Relaxed structures: R-3m RbHoO2(10-14) on Pnma SrIn2O4(101)

2 cells of RbHoO2(10-14) on 1 of SrIn2O4(101), with [1-210] along [010]; the film is strained by −0.4% and −5.0% in the plane and +1.6% along its normal. The learned potential PET-MAD placed the film on the substrate, for up to three pairs of terminations. DFT then relaxed up to 6 Å on each side of the interface, with the rest of the substrate held and the rest of the film rigid, and the same atoms of each slab alone.

The interface (16 Ho, 24 In, 80 O, 16 Rb and 12 Sr atoms), relaxed in r2SCAN+rVV10:
148
Lattice="3.2748 0 0 0 15.1403 0 0 0 57.6" pbc="T T F"
O 0.818 3.877 7.22
O 0.825 7.509 7.438
In 2.455 2.567 7.751
Sr 2.459 5.76 7.856
O 0.818 1.218 8.345
In 0.818 8.893 8.791
O 0.819 10.996 9.164
O 2.456 3.165 9.81
In 2.457 12.253 9.751
O 0.819 5.913 10.012
Sr 2.456 0.645 10.158
O 2.456 8.71 10.199
O 0.819 13.625 10.194
In 0.819 3.832 10.912
In 2.457 6.667 11.248
Sr 0.819 9.859 11.845
O 2.456 11.816 11.839
O 0.818 1.869 12.042
O 2.457 4.697 12.185
O 0.819 7.322 12.514
In 0.819 13.227 12.48
O 2.456 14.523 12.859
In 2.456 1.473 13.45
O 2.456 9.432 13.642
Sr 0.819 4.97 14.033
In 0.819 8.151 14.496
O 0.819 12.355 14.508
O 0.819 0.831 14.85
O 2.456 3.172 14.76
O 2.456 6.787 15.101
In 2.456 10.992 15.114
Sr 2.456 14.173 15.577
O 0.819 9.711 15.968
In 0.819 2.53 16.159
O 0.819 4.62 16.75
In 2.456 5.968 17.141
O 2.456 11.904 17.085
O 0.819 14.543 17.479
O 2.456 2.146 17.601
O 0.819 7.339 17.791
Sr 2.456 9.276 17.858
In 0.819 12.502 18.355
In 2.456 0.26 18.731
Sr 0.819 3.486 19.228
O 2.456 5.423 19.294
O 0.819 10.616 19.485
O 2.456 13.36 19.607
In 0.819 6.794 19.945
O 0.819 0.858 20.001
O 2.456 8.142 20.335
In 2.456 10.232 20.927
O 2.456 3.051 21.118
Sr 0.819 13.729 21.509
In 0.819 1.77 21.972
O 0.819 5.974 21.985
O 2.456 11.931 22.236
O 0.819 9.59 22.326
O 2.456 0.406 22.577
In 2.456 4.611 22.59
Sr 2.456 7.792 23.053
O 0.819 3.33 23.444
In 0.819 11.289 23.635
O 0.802 13.419 24.297
O 2.464 5.514 24.506
In 2.434 14.723 24.607
O 0.832 8.122 24.906
O 2.461 10.956 25.046
O 0.782 0.958 25.322
Sr 2.451 2.994 25.357
In 0.83 6.061 25.772
In 2.482 8.986 26.154
O 0.823 4.091 26.776
Sr 0.799 12.197 26.926
O 2.48 6.919 26.975
O 2.413 14.25 26.966
O 0.85 9.795 27.217
In 0.739 0.491 27.364
O 2.314 1.709 28.172
In 0.994 3.563 28.77
Sr 0.88 6.877 28.874
O 2.517 11.662 29.031
O 2.594 4.888 29.287
In 0.885 10.116 29.32
O 2.517 8.65 29.407
Rb 2.546 0.657 30.924
O 0.927 3.05 30.899
O 0.898 10.625 31.416
Ho 2.536 12.165 31.392
Ho 2.566 4.542 31.523
O 0.901 13.654 31.726
O 0.926 6.011 31.797
Rb 2.554 8.333 31.903
O 2.544 12.156 33.731
O 2.558 4.484 33.786
Rb 0.914 2.158 33.959
Ho 0.908 13.659 34.029
Ho 0.919 6.002 34.148
Rb 0.911 9.966 34.147
O 2.547 0.016 34.379
O 2.555 7.499 34.436
O 0.914 6.047 36.395
O 0.914 13.617 36.395
Ho 2.551 0.016 36.676
Rb 2.551 3.804 36.679
Ho 2.551 7.586 36.676
Rb 2.551 11.374 36.679
O 0.913 1.556 36.962
O 0.913 9.127 36.962
O 2.551 0.033 38.978
O 2.551 7.603 38.978
Ho 0.914 1.572 39.259
Rb 0.914 5.36 39.262
Ho 0.914 9.142 39.259
Rb 0.914 12.93 39.262
O 2.55 3.112 39.545
O 2.55 10.683 39.545
O 0.914 1.589 41.561
O 0.914 9.159 41.561
Ho 2.551 3.128 41.842
Rb 2.551 6.916 41.845
Ho 2.551 10.698 41.842
Rb 2.551 14.486 41.845
O 0.913 4.669 42.128
O 0.913 12.239 42.128
O 2.551 3.145 44.143
O 2.551 10.716 44.143
Rb 0.914 0.902 44.427
Ho 0.914 4.684 44.425
Rb 0.914 8.472 44.427
Ho 0.914 12.254 44.425
O 2.55 6.225 44.71
O 2.55 13.795 44.71
O 0.913 4.714 46.73
O 0.913 12.284 46.73
Rb 2.554 2.513 47.077
Ho 2.551 6.196 47.054
Rb 2.554 10.083 47.077
Ho 2.551 13.766 47.054
O 0.913 0.186 47.294
O 0.913 7.756 47.294
O 2.551 6.31 49.368
O 2.551 13.88 49.368
Ho 0.913 0.33 49.487
Ho 0.913 7.9 49.487
O 2.55 1.764 49.779
O 2.55 9.334 49.779
Rb 0.921 4.07 50.124
Rb 0.921 11.64 50.124

The strained slab of R-3m RbHoO2(10-14) alone (16 Ho, 32 O and 16 Rb atoms), relaxed in r2SCAN+rVV10:
64
Lattice="3.2748 0 0 0 15.1403 0 0 0 33.6" pbc="T T F"
Rb 2.456 0.756 7.366
Rb 2.456 8.326 7.366
O 0.819 3.085 7.647
O 0.819 10.655 7.647
Ho 2.456 4.506 7.941
Ho 2.456 12.077 7.941
O 0.819 6.075 8.043
O 0.819 13.645 8.043
O 2.456 4.649 10.097
O 2.456 12.22 10.097
Rb 0.818 2.324 10.337
Ho 0.819 6.205 10.336
Rb 0.819 9.894 10.337
Ho 0.819 13.775 10.335
O 2.456 0.11 10.627
O 2.456 7.68 10.627
O 0.819 6.185 12.641
O 0.819 13.755 12.641
Ho 2.456 0.154 12.922
Rb 2.456 3.942 12.925
Ho 2.456 7.724 12.922
Rb 2.456 11.512 12.925
O 0.818 1.694 13.209
O 0.818 9.265 13.209
O 2.456 0.171 15.224
O 2.456 7.741 15.224
Ho 0.819 1.71 15.505
Rb 0.819 5.498 15.508
Ho 0.819 9.28 15.505
Rb 0.819 13.068 15.508
O 2.455 3.251 15.791
O 2.455 10.821 15.791
O 0.819 1.727 17.807
O 0.819 9.297 17.807
Ho 2.456 3.266 18.088
Rb 2.456 7.054 18.091
Ho 2.456 10.836 18.088
Rb 2.456 14.624 18.091
O 0.818 4.807 18.374
O 0.818 12.377 18.374
O 2.456 3.283 20.39
O 2.456 10.854 20.39
Rb 0.819 1.04 20.674
Ho 0.819 4.822 20.671
Rb 0.819 8.611 20.674
Ho 0.819 12.393 20.671
O 2.455 6.363 20.957
O 2.455 13.933 20.957
O 0.818 4.852 22.977
O 0.818 12.422 22.977
Rb 2.459 2.651 23.323
Ho 2.456 6.334 23.3
Rb 2.459 10.221 23.323
Ho 2.456 13.904 23.3
O 0.818 0.324 23.541
O 0.818 7.894 23.541
O 2.456 6.448 25.615
O 2.456 14.018 25.615
Ho 0.818 0.468 25.734
Ho 0.818 8.038 25.734
O 2.455 1.902 26.026
O 2.455 9.472 26.026
Rb 0.826 4.208 26.371
Rb 0.826 11.778 26.371
